Relaxed surfaces of Sc2GaTe (P21/m)

Miller indices refer to the conventional cell with roughly a = 5.7 Å, b = 4.0 Å, c = 8.2 Å, beta = 101.1°. A slab's termination, or an adsorbate's site, needn't be the most stable one. Unless it was free, the lattice is the bulk crystal's, which may come from another functional.

A (001) slab (2 Ga, 4 Sc and 2 Te atoms), relaxed in r2SCAN:
8
Lattice="3.9632 0 0 0 5.671 0 0 0 21.4569" pbc="T T F"
Te 0.991 5.025 7.367
Sc 0.991 2.199 8.452
Sc 2.972 4.964 9.496
Ga 2.972 2.063 10.321
Ga 0.991 3.608 11.136
Sc 0.991 0.707 11.961
Sc 2.972 3.472 13.005
Te 2.972 0.646 14.089

A (001) slab with O added as an adsorbate (4 Ga, 1 O, 8 Sc and 4 Te atoms), relaxed in r2SCAN with the first 8 atoms held:
17
Lattice="3.9632 5.671 0 -3.9632 5.671 0 0 0 21.4569" pbc="T T F"
Te -2.972 5.025 6.117
Te 0.991 5.025 6.117
Sc 0.991 2.199 7.202
Sc 0.991 7.87 7.202
Sc -0.991 4.964 8.246
Sc 2.972 4.964 8.246
Ga -0.991 2.063 9.071
Ga -0.991 7.734 9.071
Ga 0.991 3.731 9.641
Ga 0.991 9.28 9.902
Sc 0.991 6.429 10.733
Sc -2.972 6.484 10.88
O 0.991 2.81 11.646
Sc -0.913 3.378 11.783
Sc -1.069 9.049 11.783
Te -0.919 6.087 12.895
Te 2.9 6.088 12.895

A (001) slab with O added as an adsorbate (4 Ga, 1 O, 8 Sc and 4 Te atoms), relaxed in r2SCAN with the first 8 atoms held:
17
Lattice="3.9632 5.671 0 -3.9632 5.671 0 0 0 21.4569" pbc="T T F"
Te -2.972 5.025 6.117
Te 0.991 5.025 6.117
Sc 0.991 2.199 7.202
Sc 0.991 7.87 7.202
Sc -0.991 4.964 8.246
Sc 2.972 4.964 8.246
Ga -0.991 2.063 9.071
Ga -0.991 7.734 9.071
Ga 0.991 3.549 9.763
Ga 0.991 9.228 9.968
Sc -2.972 6.312 10.749
Sc 0.991 6.447 10.786
Sc -0.624 3.434 12.053
Sc -1.358 9.105 12.053
Te -1 6.272 12.836
Te 2.981 6.272 12.835
O 0.991 3.447 12.987
